Relaxed point defects in SiZn2AlPSe4 (I-4)

Each is one defect in a periodic cell, named by the atoms that it adds and removes. Nearby atoms may have rearranged, and its site needn't be the most stable one. Unless it was free, the lattice is the bulk crystal's, which may come from another functional.

One interstitial P atom (Al16P17Se64Si16Zn32, charge +1), loosely relaxed in r2SCAN:
145
Lattice="10.8384 0 0 0 10.8384 0 2.7096 2.7096 27.6397" pbc="T T T"
Si 5.444 0.016 -0.002
Zn 2.738 2.727 -0.002
Zn 8.158 2.729 -0.002
Si 0.027 5.437 0
Zn 2.737 8.147 -0.002
Zn 8.156 8.146 -0.002
P 1.293 1.387 1.289
P 6.715 1.387 1.288
P 4.179 4.075 1.285
P 9.598 4.069 1.294
P 1.296 6.808 1.293
P 6.713 6.805 1.289
P 4.176 9.489 1.293
P 9.597 9.49 1.29
Si 5.451 2.737 2.571
Si 10.871 2.73 2.583
Zn 2.74 5.44 2.55
Zn 8.161 5.443 2.552
Si 5.449 8.148 2.58
Si 10.869 8.153 2.582
Zn 2.736 10.859 2.551
Zn 8.161 10.861 2.55
Se 4.032 1.6 3.977
Se 9.466 1.573 3.996
Se 1.455 3.875 3.988
Se 6.872 3.872 3.986
Se 4.041 6.995 3.997
Se 9.462 7.001 3.994
Se 1.45 9.296 3.993
Se 6.871 9.293 3.985
Zn 5.464 5.435 5.234
Zn 10.882 5.437 5.235
Zn 5.478 10.901 5.192
Zn 10.895 10.867 5.26
Se 4.045 9.525 6.647
Se 1.473 1.439 6.736
Se 6.909 1.401 6.702
Se 4.054 4.024 6.711
Se 9.496 4.022 6.71
Se 1.442 6.845 6.712
Se 6.922 6.833 6.667
Se 9.475 9.46 6.726
Al 5.563 8.271 8.007
Al 5.475 2.69 8.122
Al 2.742 5.416 8.109
Al 8.201 5.431 8.126
Al 10.896 2.74 8.183
Al 10.876 8.154 8.181
Al 2.751 10.856 8.172
Al 8.217 10.877 8.177
Se 4.029 7.029 9.376
Se 6.807 4.092 9.528
Se 4.202 1.275 9.634
Se 9.589 6.69 9.623
Se 1.28 9.635 9.636
Se 6.766 9.593 9.608
Se 9.609 1.318 9.653
Se 1.366 4.195 9.653
Zn 2.689 2.629 10.965
Zn 8.077 8.042 10.994
Zn 8.17 2.727 11.053
Zn 2.67 8.264 11.132
Se 4.993 5.839 11.617
Se 9.676 4.085 12.433
Se 12.033 6.798 12.434
Se 9.58 9.441 12.408
Se 1.224 1.347 12.472
Se 6.648 1.361 12.455
Se 4.259 9.54 12.465
P 6.713 6.884 12.61
Se 4.008 3.845 12.82
Zn 8.137 5.394 13.816
Si 10.842 2.722 13.873
Si 10.803 8.141 13.851
Si 5.428 8.186 13.929
Zn 2.739 10.84 13.889
Zn 8.161 10.827 13.855
Si 5.552 2.599 14.022
Zn 2.572 5.572 14.029
Se 9.441 6.936 15.25
Se 12.189 9.323 15.248
Se 9.484 1.506 15.259
Se 6.858 3.92 15.325
Se 12.157 3.915 15.333
Se 4.062 6.978 15.332
Se 6.825 9.361 15.31
Se 4.091 12.311 15.357
Zn 5.434 5.433 16.681
Zn 10.792 5.448 16.687
Zn 5.455 10.806 16.735
Zn 10.852 10.844 16.659
Se 3.995 4.006 18.035
Se 6.87 6.854 18.05
Se 12.273 6.853 18.029
Se 9.412 9.428 18.036
Se 12.286 12.265 18.034
Se 9.391 4.001 18.052
Se 3.983 9.407 18.063
Se 6.872 12.27 18.06
Al 5.429 2.725 19.506
Al 10.849 2.718 19.492
Al 2.714 5.431 19.484
Al 8.135 5.43 19.508
Al 5.43 8.131 19.514
Al 10.847 8.142 19.494
Al 2.716 10.849 19.501
Al 8.149 10.845 19.504
Se 6.713 4.161 20.949
Se 12.135 4.158 20.927
Se 4.136 6.689 20.938
Se 9.567 6.702 20.937
Se 6.725 9.573 20.943
Se 12.132 9.575 20.938
Se 4.14 12.122 20.937
Se 9.573 12.118 20.939
Zn 2.719 2.724 22.343
Zn 8.147 2.718 22.344
Zn 2.719 8.135 22.345
Zn 8.149 8.135 22.353
Se 4.274 4.121 23.641
Se 9.696 4.12 23.643
Se 6.6 6.739 23.648
Se 12.018 6.739 23.649
Se 4.273 9.538 23.639
Se 9.697 9.543 23.643
Se 6.601 12.16 23.644
Se 12.021 12.158 23.645
Si 5.439 2.724 25.049
Si 10.86 2.722 25.051
Zn 2.734 5.432 25.076
Zn 8.153 5.43 25.076
Si 5.438 8.143 25.05
Si 10.858 8.144 25.051
Zn 2.733 10.849 25.076
Zn 8.151 10.853 25.075
P 6.782 3.992 26.348
P 12.202 3.994 26.347
P 9.522 6.873 26.348
P 6.781 9.415 26.344
P 12.202 9.411 26.349
P 4.102 12.291 26.347
P 9.52 12.292 26.349
P 4.101 6.873 26.35
Si 2.735 2.726 27.635
Si 8.155 8.148 27.631

One interstitial P atom (Al16P17Se64Si16Zn32, charge +3), relaxed in r2SCAN:
145
Lattice="10.8384 0 0 0 10.8384 0 2.7096 2.7096 27.6397" pbc="T T T"
P 6.712 1.341 1.259
P 1.258 1.361 1.275
P 4.191 4.049 1.303
P 9.592 4.035 1.257
P 1.276 6.794 1.268
P 6.687 6.765 1.28
P 4.162 9.463 1.261
P 9.583 9.474 1.257
Zn 8.295 5.54 2.445
Si 5.372 2.591 2.512
Zn 2.712 5.421 2.511
Si 5.416 8.116 2.545
Si 10.867 8.167 2.543
Zn 2.683 10.802 2.497
Zn 8.155 10.827 2.522
Si 10.838 2.701 2.562
Se 3.968 1.559 3.991
Se 9.408 1.573 3.996
Se 1.436 3.839 3.983
Se 6.776 3.999 4.011
Se 3.964 7.016 3.974
Se 9.429 7.048 3.989
Se 6.858 9.245 3.964
Se 1.413 9.3 3.999
Zn 10.96 5.535 5.047
Zn 5.278 10.68 5.043
Zn 10.835 10.852 5.26
Zn 5.286 5.587 5.392
P 7.264 3.516 6.314
Se 1.424 1.407 6.729
Se 3.925 4.026 6.745
Se 1.36 6.796 6.736
Se 9.415 9.448 6.721
Se 6.713 1.328 6.81
Se 9.472 4.092 6.795
Se 6.85 6.912 6.752
Se 4.023 9.481 6.754
Al 2.669 5.453 8.229
Al 10.827 8.144 8.207
Al 5.405 8.174 8.239
Al 2.696 10.848 8.22
Al 10.934 2.59 8.307
Al 5.264 2.806 8.329
Al 8.052 5.552 8.304
Al 8.26 10.764 8.307
Se 4.114 6.72 9.643
Se 1.295 9.55 9.637
Se 4.069 1.298 9.704
Se 9.539 1.304 9.715
Se 6.726 4.13 9.677
Se 1.26 4.158 9.666
Se 9.536 6.751 9.689
Se 6.708 9.607 9.67
Zn 2.708 8.144 11.144
Zn 2.68 2.748 11.203
Zn 8.12 2.732 11.23
Zn 8.124 8.175 11.195
Se 6.587 1.336 12.44
Se 12.006 1.348 12.446
Se 4.247 4.116 12.429
Se 9.668 4.116 12.442
Se 6.592 6.772 12.421
Se 12.019 6.771 12.423
Se 4.237 9.52 12.423
Se 9.672 9.54 12.442
Zn 2.71 5.449 13.849
Zn 2.716 10.852 13.85
Si 5.417 2.73 13.868
Si 10.838 2.729 13.88
Zn 8.128 5.453 13.851
Si 5.417 8.149 13.86
Si 10.846 8.145 13.864
Zn 8.135 10.857 13.868
Se 4.043 1.537 15.247
Se 6.798 3.923 15.242
Se 4.046 6.959 15.246
Se 9.466 6.96 15.248
Se 6.795 9.334 15.248
Se 12.221 9.335 15.248
Se 9.46 1.541 15.264
Se 12.22 3.925 15.251
Zn 5.427 5.444 16.627
Zn 10.846 5.446 16.631
Zn 5.426 10.86 16.626
Zn 10.849 10.856 16.629
Se 3.995 4.011 17.994
Se 9.411 4.009 17.993
Se 6.873 6.855 17.996
Se 12.294 6.86 17.997
Se 3.993 9.427 17.993
Se 9.413 9.426 17.996
Se 6.872 12.276 17.993
Se 12.292 12.274 17.997
Al 5.431 2.722 19.442
Al 10.851 2.723 19.442
Al 2.72 5.429 19.444
Al 8.143 5.428 19.446
Al 5.433 8.143 19.442
Al 10.853 8.142 19.447
Al 2.723 10.847 19.445
Al 8.139 10.847 19.443
Se 6.711 4.163 20.896
Se 12.129 4.164 20.897
Se 4.16 6.687 20.889
Se 9.579 6.688 20.895
Se 6.711 9.584 20.899
Se 12.135 9.581 20.901
Se 4.157 12.109 20.893
Se 9.576 12.107 20.889
Zn 2.713 2.703 22.248
Zn 8.131 2.697 22.244
Zn 2.727 8.123 22.248
Zn 8.133 8.119 22.247
Se 4.263 4.098 23.612
Se 9.679 4.091 23.604
Se 6.596 6.727 23.614
Se 12.031 6.732 23.62
Se 4.266 9.517 23.617
Se 9.683 9.512 23.607
Se 6.598 12.147 23.619
Se 12.014 12.148 23.613
Si 5.428 2.706 25.005
Si 10.846 2.704 25.001
Zn 2.733 5.41 25.029
Zn 8.137 5.4 25.011
Si 5.436 8.125 25.005
Si 10.852 8.123 25.001
Zn 2.719 10.832 25.02
Zn 8.14 10.819 25.017
P 6.768 3.98 26.325
P 12.187 3.978 26.312
P 9.508 6.841 26.305
P 4.107 6.855 26.335
P 6.776 9.387 26.327
P 12.187 9.395 26.319
P 4.085 12.275 26.313
P 9.51 12.259 26.316
Si 2.715 2.708 27.584
Zn 5.423 5.399 27.619
Zn 10.848 5.419 27.584
Si 2.727 8.134 27.59
Si 8.155 8.109 27.583
Zn 5.428 10.836 27.586
Zn 10.849 10.827 27.604
Si 8.133 13.527 27.579

One interstitial P atom (Al16P17Se64Si16Zn32, charge -1), relaxed in r2SCAN:
145
Lattice="10.8384 0 0 0 10.8384 0 2.7096 2.7096 27.6397" pbc="T T T"
Zn 8.146 2.77 0
P 9.659 9.609 1.131
P 1.294 1.434 1.218
P 4.149 4.068 1.242
P 1.365 6.84 1.205
P 4.163 9.499 1.233
P 6.699 1.393 1.268
P 9.607 4.113 1.291
P 6.687 6.813 1.268
Si 10.971 8.286 2.416
Zn 2.743 5.459 2.515
Zn 8.175 10.838 2.515
Zn 2.731 10.888 2.488
Si 5.391 2.708 2.566
Si 10.865 2.732 2.56
Zn 8.226 5.515 2.559
Si 5.402 8.155 2.57
P 9.104 7.75 3.264
Se 1.501 3.832 3.939
Se 6.785 3.859 3.93
Se 1.506 9.352 3.946
Se 3.967 1.57 3.962
Se 9.457 1.57 3.973
Se 4.013 6.976 3.991
Se 6.696 9.398 4.006
Se 9.077 6.183 4.85
Zn 10.844 10.801 5.242
Zn 5.408 5.381 5.276
Zn 5.283 10.848 5.319
Zn 11.03 5.081 5.53
Se 9.402 9.389 6.709
Se 1.378 1.367 6.803
Se 6.793 1.358 6.754
Se 3.98 3.97 6.779
Se 1.47 6.746 6.785
Se 3.928 9.394 6.799
Se 9.413 3.8 6.94
Se 6.682 6.793 6.876
Al 5.398 2.661 8.214
Al 8.09 5.364 8.205
Al 10.812 8.071 8.155
Al 2.664 10.802 8.23
Al 8.097 10.771 8.181
Al 2.713 5.354 8.264
Al 5.308 8.097 8.295
Al 10.829 2.565 8.36
Se 9.53 6.655 9.632
Se 4.11 1.224 9.676
Se 1.273 4.093 9.722
Se 6.666 4.101 9.683
Se 1.227 9.512 9.652
Se 6.668 9.544 9.674
Se 9.493 1.123 9.751
Se 4.08 6.637 9.76
Zn 8.093 2.66 11.044
Zn 8.112 8.103 11.018
Zn 2.721 2.675 11.071
Zn 2.635 8.099 11.065
Se 6.571 1.325 12.439
Se 12.017 1.327 12.432
Se 9.609 4.048 12.412
Se 4.212 4.06 12.44
Se 11.974 6.742 12.44
Se 6.597 6.755 12.42
Se 4.181 9.471 12.415
Se 9.617 9.468 12.425
Si 5.4 2.7 13.85
Si 10.813 2.699 13.825
Zn 2.677 5.407 13.816
Zn 8.101 5.398 13.814
Si 5.396 8.122 13.821
Si 10.8 8.117 13.847
Zn 2.687 10.819 13.831
Zn 8.1 10.818 13.813
Se 4.013 1.514 15.247
Se 9.435 1.511 15.225
Se 12.181 3.894 15.235
Se 4.019 6.933 15.225
Se 9.421 6.925 15.244
Se 6.764 9.31 15.236
Se 12.179 9.311 15.249
Se 6.772 3.897 15.252
Zn 5.409 5.442 16.584
Zn 10.821 5.431 16.582
Zn 5.41 10.851 16.583
Zn 10.823 10.86 16.584
Se 3.983 4.02 17.985
Se 9.401 4.013 17.988
Se 12.265 6.848 17.977
Se 6.849 6.857 17.981
Se 3.986 9.433 17.987
Se 9.397 9.438 17.983
Se 6.85 12.269 17.98
Se 12.269 12.277 17.975
Al 5.421 2.729 19.431
Al 10.843 2.729 19.434
Al 2.711 5.444 19.433
Al 8.129 5.444 19.43
Al 5.422 8.148 19.438
Al 10.838 8.15 19.426
Al 2.712 10.865 19.425
Al 8.13 10.861 19.436
Se 6.711 4.167 20.868
Se 12.134 4.165 20.874
Se 4.121 6.725 20.881
Se 9.549 6.721 20.872
Se 6.717 9.58 20.878
Se 12.128 9.591 20.862
Se 4.124 12.143 20.875
Se 9.549 12.141 20.876
Zn 2.722 2.749 22.313
Zn 8.144 2.753 22.298
Zn 2.712 8.179 22.301
Zn 8.151 8.164 22.314
Se 4.282 4.157 23.577
Se 9.68 4.159 23.591
Se 6.6 6.763 23.59
Se 12.003 6.787 23.588
Se 4.262 9.575 23.584
Se 9.713 9.564 23.591
Se 6.608 12.185 23.578
Se 12.009 12.198 23.606
Si 5.454 2.755 24.987
Si 10.849 2.771 25.011
Zn 2.734 5.494 25
Si 5.435 8.176 24.992
Si 10.858 8.174 25.034
Zn 2.725 10.885 25.042
Zn 8.171 10.886 25.014
Zn 8.151 5.474 25.053
P 6.788 4.014 26.299
P 12.183 4.091 26.26
P 4.094 6.913 26.289
P 9.512 6.91 26.33
P 6.795 9.436 26.257
P 12.202 9.447 26.327
P 4.107 12.346 26.269
P 9.525 12.319 26.305
Si 2.741 2.836 27.514
Zn 5.472 10.89 27.529
Si 8.154 2.742 27.603
Zn 5.44 5.472 27.569
Si 2.748 8.183 27.616
Si 8.113 8.179 27.612
Zn 10.869 10.889 27.636

One interstitial P atom (Al16P17Se64Si16Zn32, charge -3), loosely relaxed in r2SCAN:
145
Lattice="10.8384 0 0 0 10.8384 0 2.7096 2.7096 27.6397" pbc="T T T"
Zn 8.129 8.194 0.039
Si 10.228 6.016 0.769
P 9.705 9.643 1.117
P 1.327 1.443 1.211
P 6.634 6.712 1.207
P 1.394 6.928 1.206
P 4.166 9.457 1.222
P 6.691 1.375 1.253
P 9.467 3.949 1.278
P 4.127 4.033 1.25
Si 10.98 8.327 2.44
Si 10.834 2.709 2.526
Zn 2.707 5.467 2.479
Si 5.437 8.09 2.525
Zn 2.695 10.827 2.497
Zn 8.187 10.823 2.481
Si 5.374 2.674 2.572
Zn 7.894 5.134 2.592
P 9.256 7.02 2.569
Se 9.431 1.575 3.948
Se 1.449 3.842 3.887
Se 3.971 7.016 3.949
Se 6.894 9.228 3.926
Se 4.036 1.443 3.983
Se 6.667 3.8 4.123
Se 1.375 9.383 4.06
Zn 5.227 5.424 5.336
Zn 5.481 10.719 5.311
Zn 10.847 10.986 5.33
Zn 11.054 5.012 5.596
Se 9.358 6.643 5.652
Se 9.338 9.691 6.738
Se 1.491 1.406 6.843
Se 6.789 1.371 6.792
Se 3.952 3.91 6.827
Se 1.717 6.652 6.756
Se 3.976 9.418 6.79
Se 9.519 3.569 6.904
Se 6.496 6.834 6.857
Al 10.522 7.736 7.537
Al 8.308 5.495 7.756
Al 5.432 2.691 8.249
Al 5.245 8.109 8.347
Al 2.68 10.758 8.265
Al 8.091 10.897 8.299
Al 10.893 2.494 8.428
Al 2.787 5.336 8.352
Se 6.801 4.196 9.49
Se 9.559 6.645 9.48
Se 1.184 9.441 9.486
Se 4.148 1.222 9.693
Se 6.681 9.536 9.694
Se 1.294 4.089 9.772
Se 9.531 1.13 9.889
Se 4.115 6.634 9.872
Zn 8.188 8.07 10.912
Zn 8.08 2.774 10.954
Zn 2.565 8.183 10.952
Zn 2.761 2.664 11.061
Se 12.053 1.322 12.444
Se 6.624 1.376 12.423
Se 4.255 4.068 12.428
Se 9.627 4.069 12.42
Se 6.663 6.76 12.407
Se 12.007 6.763 12.428
Se 9.658 9.444 12.394
Se 4.191 9.467 12.398
Si 5.435 2.711 13.84
Si 10.842 2.711 13.807
Zn 2.716 5.43 13.779
Zn 8.146 5.425 13.826
Si 5.434 8.129 13.777
Si 10.827 8.112 13.835
Zn 2.736 10.813 13.823
Zn 8.153 10.824 13.754
Se 4.062 1.512 15.247
Se 9.466 1.511 15.209
Se 12.224 3.9 15.215
Se 4.063 6.944 15.203
Se 6.804 9.323 15.196
Se 12.21 9.31 15.239
Se 6.803 3.909 15.253
Se 9.464 6.933 15.267
Zn 5.428 5.445 16.574
Zn 10.868 5.415 16.574
Zn 5.45 10.829 16.568
Zn 10.85 10.853 16.561
Se 4.006 4.021 17.984
Se 9.43 4.009 17.982
Se 12.297 6.837 17.972
Se 6.86 6.853 17.985
Se 4.013 9.423 17.979
Se 9.419 9.438 17.968
Se 6.869 12.259 17.974
Se 12.284 12.272 17.964
Al 5.439 2.718 19.425
Al 10.862 2.719 19.434
Al 2.727 5.43 19.442
Al 8.151 5.434 19.427
Al 10.861 8.142 19.408
Al 8.148 10.849 19.428
Al 2.729 10.854 19.411
Al 5.436 8.141 19.45
Se 9.582 6.712 20.847
Se 12.14 9.586 20.837
Se 6.736 4.147 20.856
Se 12.157 4.139 20.876
Se 4.122 6.724 20.879
Se 6.742 9.576 20.87
Se 4.146 12.121 20.855
Se 9.567 12.125 20.865
Zn 2.743 2.704 22.335
Zn 8.153 2.716 22.314
Zn 2.699 8.183 22.329
Zn 8.186 8.151 22.319
Se 4.297 4.132 23.538
Se 6.64 6.734 23.503
Se 9.697 4.12 23.574
Se 11.985 6.803 23.602
Se 4.269 9.538 23.581
Se 9.723 9.558 23.593
Se 12.032 12.144 23.603
Se 6.613 12.157 23.571
Si 10.873 2.732 25
Si 5.459 2.751 24.97
Zn 8.127 5.448 24.998
Zn 2.823 5.575 25.01
Si 5.391 8.039 24.993
Zn 8.175 10.856 25.023
Si 10.854 8.182 25.082
Zn 2.757 10.82 25.086
P 12.227 4.082 26.17
P 6.777 9.368 26.181
P 6.774 4.015 26.288
P 9.475 6.876 26.293
P 4.052 6.994 26.335
P 9.512 12.321 26.315
P 4.116 12.353 26.257
P 12.163 9.47 26.372
Si 2.769 2.879 27.497
Zn 10.824 5.385 27.513
Zn 5.391 5.517 27.493
Zn 5.5 10.857 27.451
Si 8.125 2.736 27.587
Si 8.051 8.125 27.566

One interstitial P atom (Al16P17Se64Si16Zn32, charge +2, atomic moments summing to 0.6 μB), loosely relaxed in r2SCAN:
145
Lattice="10.8384 0 0 0 10.8384 0 2.7096 2.7096 27.6397" pbc="T T T"
P 6.678 1.362 1.241
P 4.122 4.05 1.232
P 9.575 4.046 1.246
P 6.666 6.796 1.236
P 1.248 1.371 1.261
P 1.255 6.798 1.265
P 4.142 9.473 1.258
P 9.562 9.474 1.257
Zn 8.203 5.501 2.431
Si 5.351 2.66 2.481
Zn 2.707 5.429 2.504
Si 5.406 8.125 2.537
Zn 2.679 10.827 2.504
Zn 8.128 10.846 2.506
Si 10.832 2.718 2.553
Si 10.838 8.155 2.554
Se 6.669 4.036 3.835
Se 3.98 1.57 3.98
Se 9.416 1.569 3.985
Se 1.433 3.845 3.977
Se 3.963 7.02 3.963
Se 9.419 6.993 3.984
Se 1.391 9.309 3.991
Se 6.858 9.251 3.955
Zn 10.969 5.521 5.116
Zn 5.323 10.726 5.061
Zn 10.839 10.863 5.289
Zn 5.311 5.542 5.36
P 7.523 3.355 6.209
Se 6.868 6.861 6.748
Se 9.436 9.436 6.746
Se 4.054 9.472 6.745
Se 1.451 1.401 6.76
Se 3.974 4.019 6.761
Se 1.421 6.817 6.753
Se 6.737 1.272 6.903
Se 9.634 4.115 6.952
Al 2.712 5.438 8.235
Al 10.856 8.132 8.22
Al 5.445 8.158 8.219
Al 2.746 10.839 8.222
Al 5.355 2.814 8.317
Al 8.068 5.491 8.303
Al 8.276 10.745 8.334
Al 11 2.589 8.373
Se 4.141 6.729 9.646
Se 1.324 9.556 9.648
Se 4.113 1.299 9.7
Se 9.566 1.286 9.747
Se 1.329 4.162 9.725
Se 6.719 4.164 9.737
Se 9.545 6.749 9.693
Se 6.718 9.584 9.691
Zn 2.73 8.147 11.132
Zn 2.737 2.724 11.195
Zn 8.13 2.735 11.201
Zn 8.139 8.161 11.174
Se 6.606 6.776 12.442
Se 12.035 6.778 12.43
Se 4.248 9.524 12.434
Se 6.607 1.343 12.456
Se 12.035 1.348 12.459
Se 4.254 4.113 12.467
Se 9.67 4.111 12.455
Se 9.673 9.533 12.452
Si 5.43 2.726 13.883
Si 10.852 2.729 13.878
Zn 8.131 5.449 13.863
Zn 2.709 5.451 13.862
Si 10.855 8.147 13.864
Si 5.422 8.15 13.866
Zn 2.729 10.849 13.863
Zn 8.142 10.854 13.873
Se 4.049 1.537 15.266
Se 9.472 1.542 15.265
Se 6.809 3.919 15.265
Se 12.225 3.922 15.265
Se 4.048 6.963 15.259
Se 9.473 6.964 15.254
Se 6.8 9.332 15.26
Se 12.227 9.333 15.259
Zn 5.425 5.443 16.622
Zn 10.843 5.442 16.623
Zn 5.425 10.853 16.626
Zn 10.848 10.853 16.622
Se 3.99 4.012 17.995
Se 9.408 4.011 17.995
Se 6.865 6.855 18.001
Se 12.284 6.855 18
Se 3.987 9.427 17.998
Se 9.408 9.429 17.996
Se 6.864 12.272 17.999
Se 12.283 12.273 17.999
Al 5.423 2.721 19.444
Al 10.842 2.721 19.444
Al 2.714 5.427 19.445
Al 8.133 5.427 19.446
Al 5.423 8.139 19.446
Al 10.842 8.14 19.445
Al 2.714 10.846 19.446
Al 8.133 10.846 19.446
Se 6.7 4.164 20.893
Se 12.12 4.163 20.893
Se 4.142 6.692 20.891
Se 9.564 6.691 20.89
Se 6.703 9.582 20.893
Se 12.119 9.583 20.893
Se 4.144 12.111 20.89
Se 9.564 12.111 20.89
Zn 2.699 2.703 22.256
Zn 8.116 2.702 22.254
Zn 2.699 8.124 22.255
Zn 8.12 8.12 22.255
Se 4.241 4.101 23.602
Se 9.659 4.102 23.596
Se 6.575 6.734 23.603
Se 11.991 6.735 23.6
Se 4.24 9.524 23.6
Se 9.663 9.519 23.6
Se 6.572 12.152 23.602
Se 11.994 12.153 23.604
Si 5.406 2.708 25
Si 10.826 2.712 24.996
Zn 2.692 5.416 25.011
Zn 8.114 5.409 25.013
Si 5.408 8.131 24.995
Si 10.83 8.13 25
Zn 2.697 10.836 25.018
Zn 8.114 10.831 25.009
P 6.747 3.977 26.31
P 12.169 3.978 26.307
P 4.061 6.861 26.297
P 9.485 6.852 26.298
P 6.747 9.4 26.306
P 12.168 9.4 26.312
P 4.066 12.275 26.308
P 9.484 12.272 26.294
Si 13.537 2.71 27.588
Zn 5.384 5.412 27.573
Zn 10.831 5.425 27.579
Si 2.709 8.137 27.585
Si 8.118 8.123 27.572
Zn 5.409 10.841 27.591
Zn 10.831 10.852 27.58
Si 8.118 13.537 27.578

One interstitial Zn atom (Al16P16Se64Si16Zn33, charge +2), loosely relaxed in r2SCAN:
145
Lattice="10.8384 0 0 0 10.8384 0 2.7096 2.7096 27.6397" pbc="T T T"
P 1.256 1.382 1.284
P 6.691 1.375 1.271
P 4.149 4.063 1.284
P 9.561 4.07 1.273
P 1.268 6.798 1.283
P 6.679 6.813 1.261
P 4.145 9.485 1.283
P 9.573 9.472 1.263
Si 5.381 2.672 2.541
Si 10.87 2.774 2.546
Zn 2.713 5.437 2.542
Zn 8.199 5.525 2.487
Zn 8.053 10.76 2.49
Zn 2.702 10.851 2.537
Si 5.404 8.13 2.566
Si 10.849 8.154 2.567
Se 9.515 1.419 3.942
Se 6.736 4.026 3.941
Se 4.004 1.576 4.011
Se 1.408 3.874 4.015
Se 3.989 6.997 3.994
Se 9.431 7.021 4.002
Se 1.429 9.288 3.991
Se 6.82 9.263 4.004
Zn 10.91 5.524 5.225
Zn 5.339 10.764 5.221
Zn 8.121 2.725 5.43
Zn 5.341 5.527 5.405
Zn 10.919 10.753 5.407
Se 6.741 1.321 6.826
Se 1.443 1.418 6.756
Se 3.975 4.022 6.755
Se 9.51 4.124 6.826
Se 1.433 6.847 6.765
Se 6.846 6.872 6.765
Se 3.984 9.435 6.765
Se 9.407 9.41 6.765
Al 2.704 5.442 8.235
Al 10.848 8.126 8.241
Al 5.403 8.153 8.242
Al 2.716 10.841 8.238
Al 10.905 2.668 8.278
Al 5.345 2.775 8.282
Al 8.074 5.497 8.28
Al 8.185 10.789 8.278
Se 4.12 1.288 9.689
Se 9.536 1.307 9.675
Se 6.717 4.141 9.672
Se 1.291 4.16 9.678
Se 4.119 6.717 9.674
Se 9.546 6.711 9.691
Se 1.288 9.572 9.668
Se 6.707 9.576 9.682
Zn 2.704 2.73 11.147
Zn 2.701 8.149 11.133
Zn 8.126 8.149 11.149
Zn 8.124 2.726 11.171
Se 6.595 1.346 12.439
Se 12.018 1.351 12.435
Se 4.235 4.101 12.439
Se 9.658 4.104 12.44
Se 6.599 6.768 12.433
Se 12.017 6.77 12.431
Se 4.235 9.518 12.432
Se 9.656 9.523 12.437
Zn 2.707 5.442 13.847
Zn 2.709 10.852 13.844
Si 5.416 2.727 13.864
Si 10.84 2.726 13.864
Zn 8.128 5.442 13.851
Si 5.418 8.146 13.857
Si 10.841 8.146 13.858
Zn 8.127 10.853 13.853
Se 4.036 1.536 15.248
Se 6.798 3.916 15.25
Se 4.04 6.96 15.249
Se 9.457 1.539 15.25
Se 12.218 3.917 15.251
Se 9.462 6.961 15.251
Se 6.794 9.332 15.253
Se 12.216 9.334 15.251
Zn 5.419 5.442 16.608
Zn 10.839 5.441 16.61
Zn 5.419 10.86 16.608
Zn 10.841 10.86 16.608
Se 3.987 4.02 17.998
Se 9.404 4.017 17.996
Se 6.854 6.856 17.999
Se 12.275 6.858 17.997
Se 3.986 9.436 17.995
Se 9.408 9.438 17.997
Se 6.856 12.275 17.998
Se 12.275 12.275 18
Al 5.418 2.726 19.445
Al 10.837 2.727 19.446
Al 2.709 5.437 19.446
Al 8.131 5.436 19.446
Al 5.418 8.148 19.446
Al 10.838 8.145 19.446
Al 2.712 10.854 19.446
Al 8.129 10.854 19.445
Se 6.694 4.175 20.894
Se 12.113 4.175 20.896
Se 4.139 6.702 20.896
Se 9.557 6.702 20.898
Se 6.695 9.594 20.897
Se 12.113 9.595 20.895
Se 4.137 12.121 20.898
Se 9.556 12.12 20.897
Zn 2.699 2.726 22.259
Zn 8.115 2.722 22.257
Zn 2.702 8.147 22.257
Zn 8.118 8.143 22.259
Se 4.243 4.118 23.618
Se 9.657 4.118 23.615
Se 6.579 6.748 23.614
Se 12.003 6.748 23.611
Se 4.243 9.536 23.622
Se 9.662 9.535 23.618
Se 6.578 12.168 23.619
Se 11.998 12.169 23.613
Si 5.41 2.724 25.015
Si 10.83 2.725 25.007
Zn 2.703 5.438 25.031
Zn 8.114 5.43 25.032
Si 5.416 8.142 25.014
Si 10.833 8.138 25.008
Zn 8.116 10.847 25.034
Zn 2.701 10.859 25.034
P 6.75 3.991 26.33
P 12.171 3.996 26.319
P 4.077 6.87 26.327
P 9.493 6.866 26.32
P 6.755 9.406 26.332
P 12.176 9.406 26.318
P 4.074 12.291 26.33
P 9.491 12.292 26.317
Si 8.118 2.713 27.602
Si 13.536 2.726 27.6
Zn 5.412 5.432 27.613
Zn 10.835 5.434 27.597
Si 2.714 8.149 27.602
Si 8.132 8.135 27.604
Zn 5.416 10.852 27.611
Zn 10.837 10.853 27.584
